Relaxed surfaces of LuTa3O9 (P21/m)

Miller indices refer to the conventional cell with roughly a = 5.2 Å, b = 7.4 Å, c = 8.2 Å, beta = 92.5°. A slab's termination, or an adsorbate's site, needn't be the most stable one. Unless it was free, the lattice is the bulk crystal's, which may come from another functional.

A (10-2) slab (8 Lu, 72 O and 24 Ta atoms), relaxed in r2SCAN:
104
Lattice="7.4065 0 0 0 12.9554 0 0 0 27.8844" pbc="T T F"
O 4.267 4.382 7.651
O 6.843 4.382 7.651
O 0.243 1.61 8.065
O 3.46 1.61 8.065
O 1.852 12.408 8.081
Lu 5.555 2.684 8.339
O 5.555 0.181 8.437
O 0.318 7.141 8.414
O 3.385 7.141 8.414
O 5.555 8.701 8.38
O 3.968 10.823 8.746
O 7.142 10.823 8.746
Ta 0.071 12.758 8.729
Ta 3.633 12.758 8.729
O 1.852 4.675 8.983
Ta 3.713 5.39 9.027
Ta 7.396 5.39 9.027
Ta 3.776 8.944 9.082
Ta 7.334 8.944 9.082
O 1.852 9.183 9.122
Lu 1.852 2.517 9.269
O 5.555 5.871 9.663
O 4.094 3.381 10.013
O 7.015 3.381 10.013
O 0.43 0.335 10.45
O 3.273 0.335 10.45
O 4.197 8.537 10.88
O 6.913 8.537 10.88
O 0.313 5.649 11.193
O 3.391 5.649 11.193
O 1.852 3.235 11.468
Lu 5.555 6.586 11.72
Ta 3.751 3.661 11.897
Ta 7.359 3.661 11.897
O 5.555 12.638 11.876
O 0.43 11.061 12.018
O 3.273 11.061 12.018
O 5.555 4.418 12.201
O 1.852 8.559 12.346
Ta 3.731 0.04 12.428
Ta 7.379 0.04 12.428
O 4.108 1.942 12.55
O 7.002 1.942 12.55
Ta 0.066 9.393 12.621
Ta 3.637 9.393 12.621
Lu 1.852 6.27 12.72
O 1.852 0.295 12.832
O 5.555 9.75 13.017
O 4.064 7.35 13.335
O 7.045 7.35 13.335
O 0.511 4.517 13.619
O 3.192 4.517 13.619
O 4.214 12.454 14.265
O 6.895 12.454 14.265
O 0.361 9.621 14.55
O 3.342 9.621 14.55
O 1.852 7.221 14.867
O 5.555 3.72 15.052
Lu 5.555 10.701 15.165
O 0.405 2.074 15.335
O 3.299 2.074 15.335
Ta 3.769 7.579 15.263
Ta 7.341 7.579 15.263
Ta 0.028 3.976 15.457
Ta 3.675 3.976 15.457
O 5.555 8.413 15.539
O 1.852 12.553 15.683
O 4.133 5.91 15.866
O 6.976 5.91 15.866
Ta 0.048 0.355 15.988
Ta 3.656 0.355 15.988
O 1.852 4.333 16.008
Lu 1.852 10.385 16.164
O 5.555 0.781 16.416
O 4.016 11.322 16.691
O 7.094 11.322 16.691
O 0.494 8.434 17.004
O 3.21 8.434 17.004
O 4.133 3.681 17.435
O 6.977 3.681 17.435
O 0.391 0.635 17.872
O 3.312 0.635 17.872
O 1.852 11.1 18.222
Lu 5.555 1.499 18.615
O 5.555 7.789 18.762
Ta 0.072 8.027 18.803
Ta 3.631 8.027 18.803
Ta 0.01 11.581 18.857
Ta 3.693 11.581 18.857
O 5.555 12.297 18.902
O 0.265 6.149 19.138
O 3.438 6.149 19.138
Ta 3.774 4.214 19.155
Ta 7.336 4.214 19.155
O 1.852 3.835 19.447
Lu 1.852 1.332 19.546
O 1.852 8.27 19.504
O 4.021 9.83 19.471
O 7.088 9.83 19.471
O 3.946 2.406 19.82
O 7.163 2.406 19.82
O 5.555 4.563 19.804
O 0.564 12.589 20.234
O 3.139 12.589 20.234

A (102) slab (8 Lu, 72 O and 24 Ta atoms), relaxed in r2SCAN:
104
Lattice="7.4065 0 0 0 13.5229 0 0 0 27.4284" pbc="T T F"
O 4.099 12.742 7.498
O 7.011 12.742 7.498
O 1.852 5.913 7.779
O 3.992 7.646 8.19
O 7.118 7.646 8.19
O 0.238 3.803 8.468
O 3.466 3.803 8.468
O 5.555 5.315 8.491
Ta 0.106 5.762 8.573
Ta 3.597 5.762 8.573
O 1.852 9.267 8.613
O 5.555 9.908 8.58
Lu 1.852 2.343 8.919
O 1.852 0.084 9.027
Ta 3.754 9.336 9.051
Ta 7.356 9.336 9.051
Ta 3.765 12.956 9.175
Ta 7.345 12.956 9.175
Lu 5.555 3.159 9.363
O 4.052 1.436 9.602
O 7.058 1.436 9.602
O 0.464 11.155 9.84
O 3.24 11.155 9.84
O 5.555 12.64 10.052
O 0.396 5.962 10.344
O 3.307 5.962 10.344
O 4.052 8.698 10.77
O 7.057 8.698 10.77
O 1.852 2.132 11.044
O 4.226 3.509 11.253
O 6.884 3.509 11.253
O 0.352 13.249 11.614
O 3.352 13.249 11.614
Ta 0.045 1.637 11.699
Ta 3.659 1.637 11.699
Lu 1.852 11.568 11.687
O 5.555 5.825 11.946
O 5.555 1.188 12.043
Ta 3.727 5.192 12.161
Ta 7.382 5.192 12.161
O 1.852 4.724 12.293
O 1.852 9.365 12.252
Lu 5.555 12.488 12.254
Ta 3.72 8.757 12.668
Ta 7.39 8.757 12.668
O 4.069 10.808 12.771
O 7.041 10.808 12.771
O 0.506 6.988 13.04
O 3.197 6.988 13.04
O 5.555 8.463 13.277
O 0.435 1.899 13.499
O 3.268 1.899 13.499
O 4.139 4.521 13.93
O 6.971 4.521 13.93
O 1.852 11.48 14.151
O 4.209 12.955 14.388
O 6.901 12.955 14.388
O 0.366 9.135 14.657
O 3.338 9.135 14.657
Ta 0.017 11.186 14.76
Ta 3.687 11.186 14.76
O 5.555 1.696 15.136
Lu 1.852 7.455 15.174
O 5.555 10.578 15.176
Ta 0.024 1.228 15.268
Ta 3.679 1.228 15.268
O 1.852 5.232 15.385
O 1.852 0.595 15.483
Ta 3.748 4.783 15.729
Ta 7.362 4.783 15.729
Lu 5.555 8.375 15.741
O 4.055 6.694 15.814
O 7.055 6.694 15.814
O 0.522 2.911 16.175
O 3.181 2.911 16.175
O 5.555 4.288 16.384
O 0.349 11.245 16.658
O 3.354 11.245 16.658
O 4.099 0.458 17.084
O 7.011 0.458 17.084
O 1.852 7.303 17.377
O 4.167 8.788 17.588
O 6.943 8.788 17.588
O 0.348 4.984 17.827
O 3.355 4.984 17.827
Lu 1.852 3.261 18.065
Ta 0.061 6.987 18.253
Ta 3.642 6.987 18.253
O 5.555 6.336 18.401
Ta 0.051 10.607 18.378
Ta 3.653 10.607 18.378
Lu 5.555 4.077 18.51
O 1.852 10.035 18.848
O 5.555 10.676 18.816
Ta 3.81 0.658 18.855
Ta 7.3 0.658 18.855
O 1.852 1.105 18.937
O 3.941 2.617 18.96
O 7.169 2.617 18.96
O 0.289 12.297 19.239
O 3.415 12.297 19.239
O 5.555 0.507 19.649
O 0.396 7.201 19.931
O 3.307 7.201 19.931
